Relaxed structures: amorphous P0.7Zr0.3O2.35 on 4H-SiC

The learned potential PET-MAD made the insulator by melting and quenching. DFT then relaxed each cell, the stacks only partly.

A cell of the glass alone (O75P22Zr10), relaxed in r2SCAN:
107
Lattice="11.6577 0.392 0.3194 0.392 11.1193 -0.4639 0.3194 -0.4639 12.2919" pbc="T T T"
O 2.817 11.033 -0.206
P 2.29 9.635 -0.045
O 0.546 2.064 0.197
O 3.309 8.549 0.202
O 3.329 2.933 0.499
O 10.904 11.348 0.836
O 3.329 5.395 1.085
O 1.292 9.526 1.146
O 5.41 10.446 1.079
O 10.008 7.09 1.206
P 3.439 3.971 1.597
P 11.821 11.039 1.919
O 4.97 3.893 2.112
O 7.204 2.621 2.171
P 4.841 10.936 2.314
O 0.716 0.652 2.561
P 9.96 6.96 2.677
O 2.566 3.649 2.788
O 3.648 1.095 2.88
P 6.207 3.394 2.873
O 8.429 6.478 3.023
O 10.832 5.682 3.051
O 4.043 9.765 3.1
O 11.294 10.37 3.182
O 6.692 4.78 3.493
Zr 1.735 1.883 3.664
O 11.416 3.443 3.719
O 10.319 8.017 3.652
O 5.787 0.129 3.81
O 9.054 4.341 4.109
P 7.952 5.47 4.121
O 5.617 2.645 4.189
P 10.675 4.613 4.216
P 3.271 9.932 4.517
O 2.111 8.935 4.685
P 6.076 1.262 4.797
O 2.416 0.238 5.017
O 7.65 1.36 4.982
Zr 11.41 9.513 4.998
O 2.98 6.39 5.236
O 1.054 2.285 5.397
O 7.645 6.097 5.408
O 4.402 9.608 5.524
O 10.892 5.236 5.565
O 11.708 11.2 5.837
O 9.731 2.434 5.916
O 9.523 9.698 5.861
O 5.235 5.23 5.989
O 5.453 1.043 6.13
P 8.293 2.224 6.2
P 3.808 5.604 6.238
O 11.734 7.972 6.442
O 7.346 3.333 6.469
O 3.023 4.17 6.465
O 7.241 9.491 6.725
Zr 1.937 7.555 6.87
Zr 5.431 10.542 7.032
Zr 11.56 1.898 7.057
P 8.708 9.287 7.053
O 8.264 1.191 7.401
O 1.112 5.478 7.357
Zr 6.827 5.203 7.549
Zr 10.457 6.297 7.493
O 3.581 6.409 7.53
O 2.451 9.416 7.52
P 1.927 4.207 7.615
O 8.797 5.297 7.571
O 1.027 3.05 7.738
O 9.149 7.985 7.658
O 6.092 7.115 7.849
O 3.334 0.395 7.882
P 2.492 10.846 8.072
O 0.81 0.439 8.239
O 8.965 10.372 8.307
O 5.291 3.811 8.438
O 10.214 2.623 8.631
O 5.238 9.306 8.648
P 7.843 0.636 8.796
O 6.366 0.555 8.886
O 2.819 4.251 8.911
O 1.232 7.563 8.893
P 5.592 7.887 9.066
O 10.712 5.913 9.4
P 4.208 3.64 9.478
O 7.018 5.485 9.673
O 8.461 1.493 9.942
O 3.959 2.209 9.945
O 4.5 7.264 9.893
O 2.355 -0.223 10.038
P 9.653 2.642 10.012
O 6.86 7.954 10.062
O 1.36 2.505 10.37
P 1.258 7.397 10.383
O 9.136 3.904 10.587
O 4.423 4.502 10.709
P 7.149 6.527 10.758
O 2.197 6.317 10.912
O 1.776 8.802 10.953
O 10.668 1.999 11.057
Zr 10.373 5.859 11.301
O 8.536 6.652 11.345
O 11.549 7.548 11.318
Zr 2.702 1.259 11.386
P 11.89 2.831 11.717
Zr 4.092 6.207 11.725
O 6.143 6.359 11.892
O 11.375 4.204 12.103

A cell of the glass alone (O75P22Zr10), relaxed in r2SCAN:
107
Lattice="11.975 0.1935 -0.5061 0.1935 12.0251 0.3708 -0.5061 0.3708 11.8393" pbc="T T T"
O 7.254 2.03 -0.208
P 11.129 10.476 0.019
O 3.837 3.5 0.194
O 6.165 4.856 0.18
O 0.617 9.884 0.343
Zr 5.473 2.682 0.726
O 4.013 6.019 0.697
P 5.522 6.124 0.687
O 10.462 7.758 0.853
Zr 2.362 9.211 1.194
O 3.516 10.928 1.26
P 4.952 11.389 1.303
O 4.919 0.793 1.391
O 10.669 10.358 1.452
O 1.43 4.873 1.721
O 1.35 7.44 1.859
O 6.013 6.424 2.147
O 8.192 10.283 2.243
O 8.181 7.611 2.306
O 5.668 10.465 2.38
P 1.467 6.078 2.527
Zr 9.827 8.892 2.649
O 5.537 3.096 2.744
O 3.732 8.421 2.665
O 8.118 5.127 2.824
P 7.42 6.47 2.926
O 1.639 10.17 2.918
P 7.029 10.427 3.176
O 11.796 8.904 3.387
O 2.781 6.222 3.479
O 7.743 2.375 3.72
O 0.414 6.005 3.765
O 10.148 7.113 3.949
P 3.334 7.644 3.883
P 6.274 2.756 4.044
O 10.61 4.633 4.083
O 6.888 9.196 4.06
P 1.071 9.499 4.126
O 7.057 11.656 4.078
P 11.148 6.027 4.16
O 6.995 6.672 4.372
O 9.648 10.031 4.478
Zr 8.597 4.084 4.613
O 2.159 8.392 4.641
O 5.539 1.618 4.808
O 4.405 7.397 4.901
O 6.484 3.97 4.963
O 0.936 10.454 5.295
Zr 6.195 8.143 5.598
O 5.101 10.272 5.636
O 9.731 12.299 5.623
O 11.77 6.163 5.689
P 9.545 10.703 5.818
O 9.505 2.678 5.851
Zr 6.479 11.967 6.015
O 8.78 5.435 6.109
P 9.137 1.326 6.393
O 8.12 10.565 6.395
O 7.623 1.169 6.592
O 10.701 10.354 6.748
O 9.991 7.54 6.817
P 11.476 7.173 6.854
O 7.548 7.448 6.914
P 4.514 9.977 7.077
P 8.693 6.482 7.223
O 3.018 10.016 7.202
O 0.47 8.105 7.279
Zr 0.847 10.193 7.312
O 5.131 8.619 7.365
O 9.883 0.975 7.666
O 5.229 11.204 7.798
O 1.236 12.112 7.909
O 4.378 1.742 8.199
O 8.908 6.016 8.581
O 11.142 3.429 8.65
O -0.26 6.235 8.726
P 4.569 2.783 9.281
O 6.151 3.15 9.327
O 3.858 4.122 9.272
O 1.016 10.251 9.394
P 1.408 11.754 9.415
Zr 10.407 1.647 9.554
O 6.609 0.71 9.687
O 8.49 2.365 9.814
O 0.301 0.575 9.894
O 3.769 7.144 9.931
O 4.772 9.583 9.927
O 2.86 11.886 9.877
Zr 4.873 11.908 9.871
P 7.047 2.103 10.164
O 10.787 7.801 10.239
O 1.262 4.053 10.296
O 11.084 5.344 10.346
P -0.272 6.471 10.324
P -0.201 3.734 10.45
O 4.345 1.963 10.579
O 1.145 6.675 10.728
O 8.253 7.824 10.749
P 4.198 8.405 10.676
Zr 2.864 5.289 10.785
O 9.748 9.873 10.946
O 11.338 2.931 10.996
P 9.516 8.311 11.251
O 10.288 12.211 11.305
O 3.037 8.916 11.56
O 5.343 7.83 11.715
O 5.153 11.466 11.836

A cell of the glass alone (O75P22Zr10), relaxed in r2SCAN:
107
Lattice="12.5215 -0.3 0.0445 -0.3 12.0546 0.0001 0.0445 0.0001 12.1519" pbc="T T T"
P 3.44 11.796 0.037
O 1.349 3.126 0.076
Zr 5.814 4.361 0.133
O 3.605 4.369 0.159
Zr 1.834 8.604 0.24
O 2.804 10.463 0.305
P 2.433 3.793 0.867
O 0.82 6.902 0.878
O 8.748 7.408 0.933
O 5.377 2.403 0.958
O 7.361 5.392 1.025
O 3.993 0.392 1.508
O 6.287 7.702 1.533
P 7.437 6.801 1.588
O 1.822 4.821 1.845
P 4.395 1.855 1.944
O 2.977 2.678 1.915
P 0.619 5.913 2.016
O 5.202 4.765 2.231
O 11.847 5.025 2.308
O 2.374 8.642 2.354
O 3.793 6.691 2.874
O 7.964 6.625 3.111
O 1.281 6.606 3.334
O 4.659 1.9 3.406
P 4.64 5.467 3.407
P 2.544 7.546 3.356
O 0.945 3.103 3.978
O 3.74 4.626 4.281
O 5.768 6.157 4.284
P 7.373 5.864 4.357
O 7.68 4.461 4.513
Zr 2.903 2.722 4.58
O 2.769 0.664 4.799
O 2.796 7.901 4.788
P 0.371 3.518 5.375
O 7.869 6.857 5.485
O 5.819 8.904 5.539
O 3.397 10.449 5.479
O 12.361 4.551 5.644
O 11.606 2.13 5.689
P 2.686 11.701 5.89
O 4.354 2.593 6.112
O 1.589 3.017 6.222
Zr 3.847 8.623 6.44
O 1.37 11.377 6.574
O 7.261 10.74 6.74
O 9.415 1.285 6.793
P 6.454 9.451 6.815
O 3.946 0.293 7.024
P 10.832 1.75 6.977
O 6.272 1.212 7.08
P 4.822 1.601 7.122
O 4.162 6.725 7.139
P 7.966 6.892 7.093
O 9.47 7.001 7.421
O 7.508 8.399 7.378
O 11.615 0.66 7.679
O 7.189 5.869 7.77
O 5.25 9.484 7.77
O 10.807 3.073 7.862
O 2.4 8.825 7.875
Zr 7.887 0.32 8.056
O 4.372 4.582 8.34
O 2.075 5.715 8.252
P 3.505 5.952 8.285
Zr 0.401 11.983 8.266
O 0.157 7.845 8.453
O 4.551 2.103 8.581
O 1.901 1.309 8.662
Zr 10.724 7.233 8.992
P 1.309 8.719 8.95
O 11.34 5.15 9.16
O 0.756 10.161 9.192
O 7.851 2.109 9.275
P 11.118 3.684 9.299
O 6.55 11.244 9.284
P 4.228 3.428 9.391
O 10.739 9.138 9.451
O 9.379 -0.077 9.572
O 3.967 6.695 9.607
O 2.834 3.35 9.917
O 12.171 2.845 9.957
O 9.731 3.592 10.065
O 0.209 0.281 10.271
O 1.826 8.263 10.297
O 5.305 3.525 10.412
Zr 1.374 1.934 10.482
P 8.475 2.73 10.496
O 5.152 8.594 10.628
O 9.606 7.045 10.725
Zr 6.33 10.254 10.894
P 4.587 7.215 10.955
Zr 11.515 10.202 10.974
P 9.31 0.068 11.102
O 7.786 8.736 11.14
O 5.615 6.163 11.336
O 2.913 0.743 11.45
O 9.131 1.626 11.413
O 7.641 3.574 11.384
O 4.86 11.57 11.579
P 9.062 8.121 11.691
O 7.8 11.445 11.724
O 10.297 11.742 11.768
O 3.535 7.354 12.026
O 10.098 9.138 12.071
O 0.268 9.668 12.089

A cell of the glass alone (O75P22Zr10), relaxed in r2SCAN:
107
Lattice="11.4845 -0.2646 -0.1938 -0.2646 12.9572 -0.3983 -0.1938 -0.3983 11.945" pbc="T T T"
P 10.225 8.316 -0.337
P 2.951 11.378 -0.239
O 4.434 5.94 0.004
O 9.375 7.116 0.02
O 0.183 8.482 0.236
O 5.211 8.964 0.154
O 3.102 12.746 0.209
O 2.107 10.318 0.381
P 8.344 10.404 0.389
O 9.661 9.625 0.53
Zr 6.863 0.116 0.592
O 4.693 3.334 0.724
O 2.677 7.565 0.751
O 2.465 5.008 0.889
O 8.294 11.813 0.873
O 8.399 4.663 1.004
O 6.696 6.546 1.043
P 3.308 6.249 1.098
O 5.56 11.283 1.106
O 7.334 9.513 1.218
P 5.729 9.8 1.327
O 6.407 1.791 1.589
P 7.311 5.367 1.774
P 5.394 2.925 2.003
O 6.343 4.315 2.337
O 4.001 6.419 2.468
O 5.219 9.235 2.627
O 8.062 6.009 3.014
O 4.686 2.674 3.245
O 2.243 8.816 3.496
O 9.802 9.029 3.571
Zr 4.303 7.818 3.918
O 6.377 7.25 4.433
P 7.646 6.415 4.487
O 1.706 0.115 4.612
P 1.646 8.153 4.72
O 0.126 7.767 4.767
P 10.119 8.301 4.787
O 2.608 6.994 4.963
O 8.961 7.103 5.009
O 7.428 5.13 5.246
O 9.367 2.378 5.38
O 4.254 9.28 5.379
O 2.939 11.379 5.364
P 2.259 -0.237 5.899
O 1.801 9.204 5.963
O 10.253 8.912 6.146
P 3.163 10.036 6.117
O 3.474 0.757 6.364
Zr 8.019 3.516 6.475
P 9.971 1.685 6.633
O 3.941 3.292 6.596
O 6.928 1.606 6.658
O 1.114 12.467 6.711
O 9.598 0.185 6.774
O 9.509 4.925 6.881
O -0.035 1.97 7.127
P 3.744 2.021 7.252
O 5.86 12.403 7.523
O 3.381 6.859 7.597
O 3.477 10.263 7.559
O 9.205 2.5 7.741
O 10.778 6.857 7.804
P 6.397 0.937 7.889
Zr 11.167 -0.253 8.093
P 10.159 5.526 8.1
O 4.99 1.59 8.174
O 6.835 4.114 8.156
O 10.689 10.861 8.182
Zr 10.538 8.922 8.307
O 2.619 1.978 8.36
O 8.34 9.288 8.42
O -0.176 4.79 8.825
P 3.68 6.302 8.902
Zr 4.639 11.389 8.956
O 5.335 5.947 9.065
O 6.005 9.864 9.067
O 7.221 1.291 9.179
O 3.345 -0.256 9.268
O 9.162 5.6 9.258
P 6.056 4.526 9.363
O 3.118 4.999 9.402
O 9.686 0.551 9.527
O 0.815 9.005 9.49
P 7.308 9.223 9.489
P 2.5 0.959 9.604
O 1.04 0.637 9.747
O 5.11 3.529 9.946
P 8.542 1.306 10.123
O 3.714 7.374 10.082
O 7.037 7.859 10.107
O 9.81 8.363 10.192
P 0.496 4.891 10.269
O 8.747 2.783 10.439
O 1.338 3.659 10.439
O 1.11 6.272 10.365
O 6.897 5.094 10.549
O 3.388 10.402 10.457
O 5.446 12.295 10.537
O 3.077 1.684 10.794
O 7.736 10.108 10.819
Zr 1.721 8.165 10.96
Zr 3.303 3.675 11.144
Zr 8.952 4.727 11.101
O 10.896 4.538 11.155
Zr 5.63 6.851 11.173
O 8.068 0.626 11.411

A cell of the glass alone (O75P22Zr10), relaxed in r2SCAN:
107
Lattice="12.0237 0.5565 -0.3584 0.5565 12.4437 0.0344 -0.3584 0.0344 12.0201" pbc="T T T"
O 10.502 1.358 -0.102
O 1.395 9.555 0.221
O 1.394 1.881 0.349
P 2.954 5.689 0.308
O 2.706 7.186 0.385
O 11.411 5.548 0.552
Zr 7.765 10.767 0.83
O 11.5 11.468 0.785
O 9.137 12.363 0.786
Zr 1.096 3.75 0.931
P 10.58 12.812 0.985
O 4.067 10.047 1.06
O 2.729 4.936 1.616
O 6.399 9.351 1.634
O 6 11.694 1.589
P 5.29 10.371 1.926
O 10.344 0.843 2.336
O 8.882 10.112 2.431
O 0.77 3.12 2.833
O 4.838 10.49 3.41
O 6.705 4.633 3.944
P 8.862 10.607 3.866
O 8.907 12.132 3.881
O 11.086 2.814 4.094
O 7.96 2.399 4.153
P 0.5 2.581 4.214
Zr 9.653 1.228 4.336
O 3.324 3.983 4.493
O 1.41 1.393 4.561
O 10.117 10.025 4.618
O 7.617 10.154 4.63
P 7.082 3.5 4.76
P 4.208 10.058 4.85
O 3.71 8.696 4.86
O 0.5 7.874 4.966
O 3.125 11.201 5.046
O 0.877 3.78 5.228
O 5.685 2.711 5.265
O 11.216 12.111 5.338
P 2.32 4.439 5.42
O 2.048 5.958 5.513
O 5.297 10.458 5.869
P 0.868 6.967 6.023
P 10.6 10.837 5.972
Zr 2.155 0.309 6.118
O 6.363 0.456 6.09
O 3.938 1.217 6.198
O 9.747 1.905 6.206
O 7.673 3.826 6.184
P 5.412 1.591 6.269
O 11.877 6.596 6.348
Zr 7.186 10.84 6.533
O 9.198 11.187 6.601
O 11.46 10.041 6.842
O 2.685 4.002 6.936
O 11.026 4.155 7.064
O 0.88 1.759 7.181
O 1.7 7.648 7.259
Zr 9.061 3.156 7.415
O 9.405 7.53 7.468
O 7.405 9.054 7.554
O 5.556 2.199 7.748
P 0.048 2.638 8.049
O 2.879 11.841 7.991
Zr 10.732 6.15 8.053
P 8.418 8.288 8.355
O 7.933 1.787 8.47
P 2.51 4.212 8.486
O 8.947 4.985 8.498
O 6.399 11.58 8.466
O 11.257 2.442 8.739
O 2.48 5.763 8.689
P 1.641 7.143 8.738
O 0.974 3.753 8.763
P 6.571 2.199 8.963
O 9.35 9.281 9.136
O 0.241 6.822 9.156
O 3.469 3.475 9.274
O 7.781 7.373 9.377
P 3.014 11.989 9.511
O 6.584 3.549 9.604
O 2.368 8.07 9.644
O 5.38 6.02 9.693
P 5.993 12.122 9.796
O 4.484 12.571 9.755
O 9.165 11.688 9.945
O 1.54 0.621 9.988
O 6.061 1.146 9.991
Zr 7.442 5.446 9.966
O 10.654 6.113 10.118
O 2.975 10.669 10.249
P 9.363 10.299 10.341
O 12.194 12.13 10.615
O 10.872 9.984 10.816
O 11.184 3.829 10.986
O 6.3 11.329 11.012
Zr -0.198 1.212 11.075
P 5.183 6.495 11.133
P 10.381 5.143 11.266
O 4.68 7.931 11.258
O 8.878 4.892 11.358
O 1.652 4.982 11.373
Zr 2.922 8.993 11.525
O 8.486 9.725 11.454
P 11.872 10.971 11.511
O 4.102 5.548 11.845
O 6.537 6.207 11.767

A cell of the glass alone (O75P22Zr10), relaxed in r2SCAN:
107
Lattice="11.9286 0.0316 -0.5248 0.0316 12.064 0.195 -0.5248 0.195 11.9372" pbc="T T T"
P 6.378 0.39 0.008
O 10.701 9.808 0.025
P 10.831 8.301 0.13
O 4.497 3.868 0.209
O 1.78 4.928 0.223
O 0.352 7.849 0.152
O 0.533 0.778 0.43
O 0.183 3.189 0.665
O 1.549 9.971 0.689
O 6.788 11.15 0.711
O 5.548 1.318 0.905
O 2.507 2.215 1.024
Zr 11.889 11.18 1.026
P 1.035 1.964 1.254
O 4.536 6.368 1.426
O 10.592 7.814 1.536
O 7.85 3.643 1.731
Zr 4.307 2.422 2.078
O 10.758 12.094 2.319
O 0.676 1.884 2.714
O 10.152 2.868 2.677
O 2.532 6.057 2.717
P 8.819 3.541 2.806
O 4.359 4.293 2.824
P 4.129 5.805 2.772
O 1.715 11.476 2.779
O 0.204 9.71 3.343
O 5.923 1.941 3.546
O 9.059 4.944 3.541
O 0.176 6.105 3.461
Zr 11.23 1.296 3.589
O 3.343 1.755 3.617
Zr 11.182 7.915 3.558
O 1.57 3.992 3.738
P 1.509 5.485 3.815
P 1.193 10.76 3.992
O 8.244 2.74 4.125
O 4.626 6.381 4.076
O 9.739 9.124 4.294
P 6.882 2.229 4.602
O 2.347 9.993 4.713
O 9.711 0.72 4.947
P 9.522 5.224 5.04
O 10.141 6.575 4.958
O 0.503 11.68 4.984
Zr 2.415 2.575 5.123
O 2 5.974 5.153
O 0.774 8.198 5.347
O 7.237 0.929 5.434
O 8.286 10.735 5.497
O 0.375 2.417 5.643
O 6.39 3.307 5.614
O 10.343 4.118 5.606
P 9.276 9.372 5.745
O 8.105 5.221 5.814
O 3.313 8.105 5.907
P 2.051 8.901 5.872
P 8.617 12.17 5.888
O 3.487 3.994 5.953
Zr 3.821 5.967 6.086
O 2.677 0.837 6.359
O 8.463 8.364 6.401
O 10.507 9.953 6.484
P 6.959 4.467 6.607
O 5.831 5.428 6.759
O 1.681 9.668 7.115
O 8.731 0.17 7.222
O 10.733 1.635 7.512
Zr -0.134 3.314 7.581
P 2.072 0.814 7.752
O 7.468 3.743 7.811
O 0.719 5.124 7.843
O 2.811 6.385 7.79
O 1.562 2.227 8.065
O 0.54 7.616 8.107
P 9.918 0.619 8.28
O 10.276 4.255 8.305
P 1.399 6.401 8.406
O 1.193 11.776 8.361
Zr 0.044 9.732 8.461
O 3.416 0.661 8.709
O 5.774 1.705 8.768
O 10.663 11.441 8.885
O 10.381 8.646 8.995
O 9.261 6.377 9.085
O 7.783 8.441 9.248
O 9.053 1.314 9.33
P 4.5 1.379 9.506
P 9.777 4.98 9.504
P 9.131 7.973 9.479
Zr 7.487 2.617 9.739
O 1.608 6.33 9.927
O 3.857 2.733 10.019
O 4.06 5.308 10.108
O 0.617 3.484 10.233
O 0.974 9.437 10.249
O 8.736 4.18 10.266
O 6.031 3.851 10.563
O 10.934 5.277 10.57
O 4.76 0.413 10.679
P 4.553 4.012 10.745
O 9.337 7.759 11.12
O 6.977 1.422 11.261
P 0.228 4.268 11.411
Zr 2.845 6.164 11.569
P 1.087 9.002 11.692
O 2.294 8.103 11.898
